Relaxed structures from a DFT study of CH3C(CH2)NH adsorbed on Si-terminated NiSi2(111)

They can include metastable forms and reference structures, such as a clean host or a free molecule. Learned potentials proposed many of the starting structures, and made any amorphous part.

A slab (C3H6NNi36Si72), relaxed in rev-vdW-DF2 with the first 54 atoms held:
118
Lattice="11.5344 0 0 -5.7672 9.9891 0 0 0 30" pbc="T T F"
Si 0 2.22 6
Si 3.845 2.22 6
Si 7.69 2.22 6
Si -1.922 5.55 6
Si 1.922 5.55 6
Si 5.767 5.55 6
Si -3.845 8.879 6
Si 0 8.879 6
Si 3.845 8.879 6
Ni 1.922 1.11 6.785
Ni 5.767 1.11 6.785
Ni 9.612 1.11 6.785
Ni 0 4.44 6.785
Ni 3.845 4.44 6.785
Ni 7.69 4.44 6.785
Ni -1.922 7.769 6.785
Ni 1.922 7.769 6.785
Ni 5.767 7.769 6.785
Si 0 0 7.57
Si 3.845 0 7.57
Si 7.69 0 7.57
Si -1.922 3.33 7.57
Si 1.922 3.33 7.57
Si 5.767 3.33 7.57
Si -3.845 6.659 7.57
Si 0 6.659 7.57
Si 3.845 6.659 7.57
Si 1.922 1.11 9.139
Si 5.767 1.11 9.139
Si 9.612 1.11 9.139
Si 0 4.44 9.139
Si 3.845 4.44 9.139
Si 7.69 4.44 9.139
Si -1.922 7.769 9.139
Si 1.922 7.769 9.139
Si 5.767 7.769 9.139
Ni 0 0 9.924
Ni 3.845 0 9.924
Ni 7.69 0 9.924
Ni -1.922 3.33 9.924
Ni 1.922 3.33 9.924
Ni 5.767 3.33 9.924
Ni -3.845 6.659 9.924
Ni 0 6.659 9.924
Ni 3.845 6.659 9.924
Si 0 2.22 10.709
Si 3.845 2.22 10.709
Si 7.69 2.22 10.709
Si -1.922 5.55 10.709
Si 1.922 5.55 10.709
Si 5.767 5.55 10.709
Si -3.845 8.879 10.709
Si 0 8.879 10.709
Si 3.845 8.879 10.709
Si -1.886 3.315 12.279
Si 1.949 3.309 12.275
Si 5.8 3.304 12.275
Si -3.81 6.64 12.272
Si 3.875 6.646 12.277
Si 0.034 6.659 12.273
Si -5.734 9.97 12.278
Si -1.883 9.956 12.268
Si 1.964 9.975 12.275
Ni 3.876 2.17 13.034
Ni 1.942 5.541 13.05
Ni 0.034 2.199 13.069
Ni 7.725 2.202 13.059
Ni -1.88 5.544 13.056
Ni 5.807 5.533 13.059
Ni -3.805 8.851 13.063
Ni 0.052 8.879 13.096
Ni 3.883 8.857 13.067
Si 1.956 1.077 13.848
Si 3.873 4.407 13.755
Si 7.737 4.42 13.829
Si 5.81 1.111 13.901
Si 9.644 1.088 13.861
Si 0.033 4.421 13.851
Si 1.972 7.749 13.882
Si -1.872 7.759 13.857
Si 5.808 7.75 13.852
Si 3.864 2.15 15.413
Si -1.866 5.534 15.434
Si 1.954 5.523 15.444
Si 5.807 5.51 15.443
Si -3.792 8.826 15.444
Si 0.058 2.191 15.457
Si 7.759 2.188 15.456
Si 0.086 8.89 15.484
Si 3.907 8.865 15.464
Ni 3.852 4.364 15.994
Ni 7.747 4.411 16.118
Ni 1.961 1.042 16.16
Ni 5.824 1.147 16.242
Ni 9.674 1.085 16.17
Ni 0.037 4.414 16.163
Ni 2.007 7.745 16.198
Ni 5.817 7.716 16.159
Ni -1.837 7.76 16.165
Si -1.886 3.312 16.888
Si 1.984 3.284 16.88
Si 5.731 3.415 16.93
Si 3.926 6.539 16.916
Si -3.772 6.636 16.876
Si 0.077 6.633 16.888
Si -5.722 9.93 16.901
Si -1.862 9.983 16.893
Si 1.983 9.973 16.938
N 5.844 4.211 18.661
H 3.218 5.16 18.818
C 4.03 5.903 18.798
H 6.767 3.999 19.06
C 5.33 5.321 19.171
H 3.789 6.743 19.465
H 6.225 7.119 19.876
C 6.126 6.069 20.196
H 7.13 5.648 20.342
H 5.588 6.075 21.158

A slab (C3H6NNi36Si72), relaxed in rev-vdW-DF2 with the first 54 atoms held:
118
Lattice="11.5344 0 0 -5.7672 9.9891 0 0 0 30" pbc="T T F"
Si 0 2.22 6
Si 3.845 2.22 6
Si 7.69 2.22 6
Si -1.922 5.55 6
Si 1.922 5.55 6
Si 5.767 5.55 6
Si -3.845 8.879 6
Si 0 8.879 6
Si 3.845 8.879 6
Ni 1.922 1.11 6.785
Ni 5.767 1.11 6.785
Ni 9.612 1.11 6.785
Ni 0 4.44 6.785
Ni 3.845 4.44 6.785
Ni 7.69 4.44 6.785
Ni -1.922 7.769 6.785
Ni 1.922 7.769 6.785
Ni 5.767 7.769 6.785
Si 0 0 7.57
Si 3.845 0 7.57
Si 7.69 0 7.57
Si -1.922 3.33 7.57
Si 1.922 3.33 7.57
Si 5.767 3.33 7.57
Si -3.845 6.659 7.57
Si 0 6.659 7.57
Si 3.845 6.659 7.57
Si 1.922 1.11 9.139
Si 5.767 1.11 9.139
Si 9.612 1.11 9.139
Si 0 4.44 9.139
Si 3.845 4.44 9.139
Si 7.69 4.44 9.139
Si -1.922 7.769 9.139
Si 1.922 7.769 9.139
Si 5.767 7.769 9.139
Ni 0 0 9.924
Ni 3.845 0 9.924
Ni 7.69 0 9.924
Ni -1.922 3.33 9.924
Ni 1.922 3.33 9.924
Ni 5.767 3.33 9.924
Ni -3.845 6.659 9.924
Ni 0 6.659 9.924
Ni 3.845 6.659 9.924
Si 0 2.22 10.709
Si 3.845 2.22 10.709
Si 7.69 2.22 10.709
Si -1.922 5.55 10.709
Si 1.922 5.55 10.709
Si 5.767 5.55 10.709
Si -3.845 8.879 10.709
Si 0 8.879 10.709
Si 3.845 8.879 10.709
Si 1.952 3.313 12.277
Si 5.795 3.313 12.274
Si 9.627 3.299 12.269
Si -3.816 6.636 12.276
Si 0.039 6.635 12.273
Si 3.878 6.64 12.277
Si -5.735 9.971 12.272
Si -1.884 9.976 12.276
Si 1.962 9.977 12.272
Ni -1.89 5.505 13.042
Ni 0.054 8.867 13.042
Ni 0.02 2.199 13.051
Ni 3.881 2.203 13.059
Ni 7.703 2.2 13.095
Ni 1.96 5.528 13.068
Ni 5.802 5.53 13.065
Ni -3.813 8.862 13.06
Ni 3.89 8.862 13.069
Si 1.953 1.097 13.825
Si 0.037 4.412 13.844
Si -1.875 7.74 13.754
Si 1.967 7.752 13.85
Si 5.784 1.08 13.902
Si 9.636 1.093 13.856
Si 3.885 4.414 13.863
Si 7.721 4.424 13.879
Si 5.81 7.745 13.867
Si 0.033 2.184 15.428
Si -1.86 5.49 15.427
Si 0.089 8.85 15.429
Si -3.767 8.859 15.447
Si 3.892 2.199 15.461
Si 7.691 2.204 15.482
Si 1.975 5.521 15.451
Si 5.798 5.518 15.459
Si 3.923 8.858 15.451
Ni -1.812 7.709 15.988
Ni 1.964 1.091 16.11
Ni 5.768 1.056 16.236
Ni 9.627 1.098 16.163
Ni 0.058 4.389 16.154
Ni 3.889 4.416 16.172
Ni 7.723 4.442 16.199
Ni 2.014 7.745 16.158
Ni 5.858 7.746 16.18
Si -1.884 3.321 16.888
Si 1.971 3.283 16.88
Si 5.805 3.304 16.937
Si 0.066 6.63 16.86
Si 3.923 6.638 16.902
Si -3.726 6.689 16.917
Si -5.737 9.981 16.879
Si 1.95 9.956 16.889
Si -1.945 9.833 16.967
H -3.776 9.486 18.552
N -3.124 6.903 18.666
C -2.729 9.287 18.828
H -2.883 5.992 19.073
C -2.526 7.935 19.268
H 3.403 0.048 19.541
H -0.505 7.565 19.727
C -1.468 7.633 20.276
H -1.627 6.667 20.775
H -1.374 8.427 21.027

A slab (C3H6NNi36Si72), relaxed in rev-vdW-DF2 with the first 54 atoms held:
118
Lattice="11.5344 0 0 -5.7672 9.9891 0 0 0 30" pbc="T T F"
Si 0 2.22 6
Si 3.845 2.22 6
Si 7.69 2.22 6
Si -1.922 5.55 6
Si 1.922 5.55 6
Si 5.767 5.55 6
Si -3.845 8.879 6
Si 0 8.879 6
Si 3.845 8.879 6
Ni 1.922 1.11 6.785
Ni 5.767 1.11 6.785
Ni 9.612 1.11 6.785
Ni 0 4.44 6.785
Ni 3.845 4.44 6.785
Ni 7.69 4.44 6.785
Ni -1.922 7.769 6.785
Ni 1.922 7.769 6.785
Ni 5.767 7.769 6.785
Si 0 0 7.57
Si 3.845 0 7.57
Si 7.69 0 7.57
Si -1.922 3.33 7.57
Si 1.922 3.33 7.57
Si 5.767 3.33 7.57
Si -3.845 6.659 7.57
Si 0 6.659 7.57
Si 3.845 6.659 7.57
Si 1.922 1.11 9.139
Si 5.767 1.11 9.139
Si 9.612 1.11 9.139
Si 0 4.44 9.139
Si 3.845 4.44 9.139
Si 7.69 4.44 9.139
Si -1.922 7.769 9.139
Si 1.922 7.769 9.139
Si 5.767 7.769 9.139
Ni 0 0 9.924
Ni 3.845 0 9.924
Ni 7.69 0 9.924
Ni -1.922 3.33 9.924
Ni 1.922 3.33 9.924
Ni 5.767 3.33 9.924
Ni -3.845 6.659 9.924
Ni 0 6.659 9.924
Ni 3.845 6.659 9.924
Si 0 2.22 10.709
Si 3.845 2.22 10.709
Si 7.69 2.22 10.709
Si -1.922 5.55 10.709
Si 1.922 5.55 10.709
Si 5.767 5.55 10.709
Si -3.845 8.879 10.709
Si 0 8.879 10.709
Si 3.845 8.879 10.709
Si 0.029 0.007 12.264
Si 3.89 0.003 12.268
Si 7.707 0.004 12.268
Si -1.887 3.311 12.282
Si 1.952 3.31 12.283
Si 5.797 3.299 12.285
Si -3.795 6.627 12.275
Si 0.034 6.64 12.282
Si 3.857 6.627 12.273
Ni -3.777 8.889 13.033
Ni 3.842 8.884 13.031
Ni 0.035 2.194 13.075
Ni 3.873 2.203 13.093
Ni 7.73 2.208 13.094
Ni -1.881 5.525 13.06
Ni 1.954 5.523 13.072
Ni 5.798 5.501 13.062
Ni 0.033 8.874 13.052
Si 5.801 7.768 13.547
Si -1.872 7.744 13.835
Si 1.942 7.747 13.834
Si 1.956 1.095 13.893
Si 5.803 1.095 13.876
Si 9.652 1.093 13.891
Si 0.035 4.408 13.877
Si 3.87 4.414 13.891
Si 7.741 4.423 13.892
Si -3.783 8.838 15.412
Si 0.054 8.842 15.433
Si 3.888 8.835 15.419
Si 0.054 2.17 15.483
Si 3.872 2.173 15.487
Si 7.768 2.181 15.49
Si 5.815 5.443 15.478
Si -1.845 5.494 15.464
Si 1.961 5.499 15.48
Ni 5.819 7.671 15.71
Ni -1.858 7.718 16.128
Ni 1.965 7.724 16.127
Ni 1.943 1.023 16.222
Ni 9.699 1.03 16.217
Ni 5.82 1.078 16.184
Ni 0.056 4.382 16.184
Ni 3.88 4.398 16.215
Ni 7.763 4.417 16.216
Si -1.862 3.27 16.937
Si 1.964 3.266 16.934
Si 5.823 3.303 16.931
Si 0.052 6.625 16.905
Si -3.897 6.749 16.879
Si 3.996 6.713 16.873
Si -1.876 9.924 16.894
Si 1.977 9.928 16.892
Si 5.826 9.695 16.954
N 7.085 7.505 18.37
C 5.893 8.35 18.533
C 4.586 7.495 18.556
H 3.743 8.127 18.883
H -3.813 7.542 19.168
H 4.716 6.702 19.316
C 6.018 9.13 19.842
H -4.603 9.746 19.845
H 5.155 9.797 19.982
H 6.056 8.436 20.7

A slab (C3H6NNi36Si72), relaxed in rev-vdW-DF2 with the first 54 atoms held:
118
Lattice="11.5344 0 0 -5.7672 9.9891 0 0 0 30" pbc="T T F"
Si 0 2.22 6
Si 3.845 2.22 6
Si 7.69 2.22 6
Si -1.922 5.55 6
Si 1.922 5.55 6
Si 5.767 5.55 6
Si -3.845 8.879 6
Si 0 8.879 6
Si 3.845 8.879 6
Ni 1.922 1.11 6.785
Ni 5.767 1.11 6.785
Ni 9.612 1.11 6.785
Ni 0 4.44 6.785
Ni 3.845 4.44 6.785
Ni 7.69 4.44 6.785
Ni -1.922 7.769 6.785
Ni 1.922 7.769 6.785
Ni 5.767 7.769 6.785
Si 0 0 7.57
Si 3.845 0 7.57
Si 7.69 0 7.57
Si -1.922 3.33 7.57
Si 1.922 3.33 7.57
Si 5.767 3.33 7.57
Si -3.845 6.659 7.57
Si 0 6.659 7.57
Si 3.845 6.659 7.57
Si 1.922 1.11 9.139
Si 5.767 1.11 9.139
Si 9.612 1.11 9.139
Si 0 4.44 9.139
Si 3.845 4.44 9.139
Si 7.69 4.44 9.139
Si -1.922 7.769 9.139
Si 1.922 7.769 9.139
Si 5.767 7.769 9.139
Ni 0 0 9.924
Ni 3.845 0 9.924
Ni 7.69 0 9.924
Ni -1.922 3.33 9.924
Ni 1.922 3.33 9.924
Ni 5.767 3.33 9.924
Ni -3.845 6.659 9.924
Ni 0 6.659 9.924
Ni 3.845 6.659 9.924
Si 0 2.22 10.709
Si 3.845 2.22 10.709
Si 7.69 2.22 10.709
Si -1.922 5.55 10.709
Si 1.922 5.55 10.709
Si 5.767 5.55 10.709
Si -3.845 8.879 10.709
Si 0 8.879 10.709
Si 3.845 8.879 10.709
Si -1.895 3.313 12.274
Si 1.938 3.299 12.269
Si 5.797 3.312 12.277
Si -3.812 6.64 12.277
Si 0.029 6.636 12.276
Si 3.883 6.635 12.273
Si -5.727 9.977 12.272
Si -1.89 9.971 12.272
Si 1.961 9.976 12.276
Ni 1.955 5.505 13.042
Ni 3.899 8.867 13.042
Ni 0.013 2.2 13.095
Ni 3.865 2.199 13.051
Ni 7.725 2.203 13.059
Ni -1.888 5.531 13.065
Ni 5.805 5.528 13.068
Ni -3.8 8.862 13.069
Ni 0.032 8.862 13.06
Si 5.798 1.097 13.826
Si 3.881 4.412 13.844
Si 1.97 7.74 13.754
Si 5.812 7.752 13.85
Si 1.946 1.093 13.856
Si 9.628 1.08 13.902
Si 0.032 4.424 13.879
Si 7.73 4.414 13.863
Si -1.88 7.745 13.866
Si 3.877 2.184 15.428
Si 1.984 5.49 15.427
Si 3.933 8.849 15.429
Si 0.078 8.859 15.447
Si 0.001 2.204 15.482
Si 7.736 2.199 15.461
Si -1.892 5.518 15.459
Si 5.819 5.521 15.451
Si -3.767 8.858 15.451
Ni 2.032 7.709 15.988
Ni 5.808 1.091 16.11
Ni 1.937 1.098 16.163
Ni 9.612 1.056 16.236
Ni 0.033 4.442 16.199
Ni 3.902 4.389 16.154
Ni 7.733 4.416 16.172
Ni -1.832 7.746 16.18
Ni 5.858 7.745 16.158
Si -1.885 3.304 16.937
Si 1.96 3.321 16.888
Si 5.815 3.283 16.88
Si -3.767 6.638 16.902
Si 3.91 6.63 16.86
Si 0.118 6.688 16.917
Si -5.74 9.956 16.889
Si -1.893 9.981 16.879
Si 1.899 9.833 16.968
H 0.066 9.483 18.551
N 0.72 6.902 18.666
C 1.113 9.286 18.829
H 0.962 5.991 19.073
C 1.316 7.933 19.269
H 7.243 0.047 19.541
H 3.337 7.568 19.732
C 2.372 7.633 20.279
H 2.214 6.665 20.776
H 2.462 8.426 21.032
